Relaxed structures from a DFT study of atomic Al adsorbed on Al/Ni-terminated NiAl(110) precovered with 12.8 Al per nm²

They can include metastable forms and reference structures, such as a clean host or a free molecule. Learned potentials proposed many of the starting structures, and made any amorphous part.

A slab (Al45Ni32), relaxed in rev-vdW-DF2 with the first 32 atoms held:
77
Lattice="9.9787 0 0 -3.3262 9.408 0 0 0 22.5" pbc="T T F"
Ni 0 0 6
Al 2.495 0 6
Ni 4.989 0 6
Al 7.484 0 6
Al -0.832 2.352 6
Ni 1.663 2.352 6
Al 4.158 2.352 6
Ni 6.652 2.352 6
Ni -1.663 4.704 6
Al 0.832 4.704 6
Ni 3.326 4.704 6
Al 5.821 4.704 6
Al -2.495 7.056 6
Ni 0 7.056 6
Al 2.495 7.056 6
Ni 4.989 7.056 6
Al 0.832 1.176 8.037
Ni 3.326 1.176 8.037
Al 5.821 1.176 8.037
Ni 8.316 1.176 8.037
Ni 0 3.528 8.037
Al 2.495 3.528 8.037
Ni 4.989 3.528 8.037
Al 7.484 3.528 8.037
Al -0.832 5.88 8.037
Ni 1.663 5.88 8.037
Al 4.158 5.88 8.037
Ni 6.653 5.88 8.037
Ni -1.663 8.232 8.037
Al 0.832 8.232 8.037
Ni 3.326 8.232 8.037
Al 5.821 8.232 8.037
Ni 4.981 0.009 10.07
Al 7.485 0.009 10.054
Ni 6.652 2.349 10.054
Al 9.145 2.344 10.057
Ni 1.665 2.355 10.065
Al 4.165 2.368 10.08
Ni -1.652 4.699 10.07
Al 0.844 4.716 10.079
Ni 3.328 4.707 10.07
Al 5.814 4.687 10.075
Al 2.482 7.045 10.074
Al -2.486 7.06 10.052
Ni -0.002 7.055 10.054
Ni 4.988 7.054 10.062
Al -0.839 9.404 10.056
Ni 6.65 9.405 10.068
Al 0.83 1.175 12.111
Ni 3.304 1.159 12.091
Al 5.793 1.214 12.108
Ni 8.326 1.157 12.107
Ni -0.008 3.503 12.09
Al 2.482 3.51 12.094
Al 7.482 3.505 12.091
Al -0.786 5.867 12.108
Al 4.184 5.916 12.09
Ni 6.706 5.871 12.052
Ni -1.684 8.237 12.104
Al 0.811 8.222 12.091
Al 5.813 8.221 12.104
Ni 3.3 8.278 12.055
Ni 4.96 3.565 12.225
Ni 1.709 5.866 12.221
Al 7.335 0.056 14.102
Al 6.068 4.733 14.136
Al -2.394 6.939 14.099
Al 2.435 7.295 14.137
Al 4.037 2.211 14.203
Al 9.114 2.441 14.169
Al 0.74 4.549 14.202
Al -0.742 9.405 14.169
Al 3.378 4.774 14.526
Al 6.634 9.386 14.692
Al 5.006 7.083 14.804
Al 6.55 2.36 14.982
Al 0.038 6.964 14.988

A slab (Al45Ni32), relaxed in rev-vdW-DF2 with the first 32 atoms held:
77
Lattice="9.9787 0 0 -3.3262 9.408 0 0 0 22.5" pbc="T T F"
Ni 0 0 6
Al 2.495 0 6
Ni 4.989 0 6
Al 7.484 0 6
Al -0.832 2.352 6
Ni 1.663 2.352 6
Al 4.158 2.352 6
Ni 6.652 2.352 6
Ni -1.663 4.704 6
Al 0.832 4.704 6
Ni 3.326 4.704 6
Al 5.821 4.704 6
Al -2.495 7.056 6
Ni 0 7.056 6
Al 2.495 7.056 6
Ni 4.989 7.056 6
Al 0.832 1.176 8.037
Ni 3.326 1.176 8.037
Al 5.821 1.176 8.037
Ni 8.316 1.176 8.037
Ni 0 3.528 8.037
Al 2.495 3.528 8.037
Ni 4.989 3.528 8.037
Al 7.484 3.528 8.037
Al -0.832 5.88 8.037
Ni 1.663 5.88 8.037
Al 4.158 5.88 8.037
Ni 6.653 5.88 8.037
Ni -1.663 8.232 8.037
Al 0.832 8.232 8.037
Ni 3.326 8.232 8.037
Al 5.821 8.232 8.037
Ni 0 0 10.055
Ni 4.989 0 10.065
Al 7.488 0.011 10.066
Ni 1.673 2.346 10.07
Al 9.144 2.34 10.062
Al 4.168 2.361 10.068
Ni 6.655 2.355 10.07
Ni -1.663 4.704 10.064
Al 0.843 4.712 10.064
Ni 3.326 4.704 10.055
Al 5.81 4.696 10.064
Al 2.485 7.048 10.068
Al -2.492 7.068 10.062
Ni -0.003 7.053 10.07
Ni 4.98 7.062 10.07
Al -0.836 9.397 10.066
Al 0.844 1.146 12.099
Ni 3.331 1.171 12.09
Al 5.814 1.167 12.103
Ni 0.039 3.499 12.054
Al 2.528 3.527 12.099
Al 7.5 3.551 12.1
Al -0.848 5.857 12.1
Al 4.124 5.881 12.099
Ni 6.613 5.909 12.054
Al 0.838 8.241 12.103
Ni 3.321 8.237 12.09
Al 5.809 8.262 12.099
Ni 8.296 1.202 12.152
Ni 5.022 3.518 12.16
Ni 1.63 5.89 12.16
Ni -1.643 8.206 12.152
Al -0.643 2.333 14.116
Al 0.911 4.524 14.118
Al 5.741 4.885 14.118
Al 7.295 7.075 14.116
Al 2.528 0.111 14.184
Al 4.058 2.278 14.186
Al 2.594 7.13 14.186
Al 4.124 9.297 14.184
Al 6.68 2.4 14.606
Al -0.027 7.008 14.607
Al -1.663 4.704 14.81
Al 0 0 15.002
Al 3.326 4.704 14.997

A slab (Al45Ni32), relaxed in rev-vdW-DF2 with the first 32 atoms held:
77
Lattice="9.9787 0 0 -3.3262 9.408 0 0 0 22.5" pbc="T T F"
Ni 0 0 6
Al 2.495 0 6
Ni 4.989 0 6
Al 7.484 0 6
Al -0.832 2.352 6
Ni 1.663 2.352 6
Al 4.158 2.352 6
Ni 6.652 2.352 6
Ni -1.663 4.704 6
Al 0.832 4.704 6
Ni 3.326 4.704 6
Al 5.821 4.704 6
Al -2.495 7.056 6
Ni 0 7.056 6
Al 2.495 7.056 6
Ni 4.989 7.056 6
Al 0.832 1.176 8.037
Ni 3.326 1.176 8.037
Al 5.821 1.176 8.037
Ni 8.316 1.176 8.037
Ni 0 3.528 8.037
Al 2.495 3.528 8.037
Ni 4.989 3.528 8.037
Al 7.484 3.528 8.037
Al -0.832 5.88 8.037
Ni 1.663 5.88 8.037
Al 4.158 5.88 8.037
Ni 6.653 5.88 8.037
Ni -1.663 8.232 8.037
Al 0.832 8.232 8.037
Ni 3.326 8.232 8.037
Al 5.821 8.232 8.037
Al 4.147 2.367 10.039
Ni 6.621 2.374 10.035
Al 0.823 4.691 10.047
Al 5.803 4.709 10.039
Al -2.477 7.051 10.039
Al 2.504 7.069 10.047
Ni -3.295 9.386 10.035
Al -0.821 9.393 10.039
Ni 5.021 0.019 10.074
Al 7.514 0.043 10.122
Ni 1.632 2.333 10.074
Al 9.117 2.309 10.122
Ni 3.306 4.718 10.056
Ni 8.309 4.668 10.074
Ni 0.021 7.042 10.056
Ni 4.997 7.091 10.074
Ni 3.326 1.176 12.007
Ni 4.972 3.541 12.029
Ni 1.663 5.88 12.014
Ni 6.652 5.88 12.007
Ni -1.645 8.219 12.029
Al 0.808 1.177 12.121
Al 5.844 1.174 12.121
Ni 0.013 3.547 12.078
Al 2.499 3.519 12.116
Al 7.493 3.507 12.121
Al -0.842 5.88 12.116
Al 4.168 5.88 12.116
Al 0.828 8.241 12.116
Ni 3.313 8.213 12.078
Al 5.812 8.253 12.121
Ni 8.315 1.176 12.659
Al 2.533 0.135 14.091
Al 4.12 2.217 14.091
Al 0.863 4.748 14.1
Al 5.936 4.785 14.091
Al 2.464 7.012 14.1
Al 7.37 6.975 14.091
Al -0.609 2.666 14.303
Al 3.936 9.094 14.303
Al 9.925 0.038 14.579
Al 6.706 2.314 14.578
Al 3.425 4.634 14.72
Al -0.099 7.126 14.72
Al 8.316 1.176 16.316
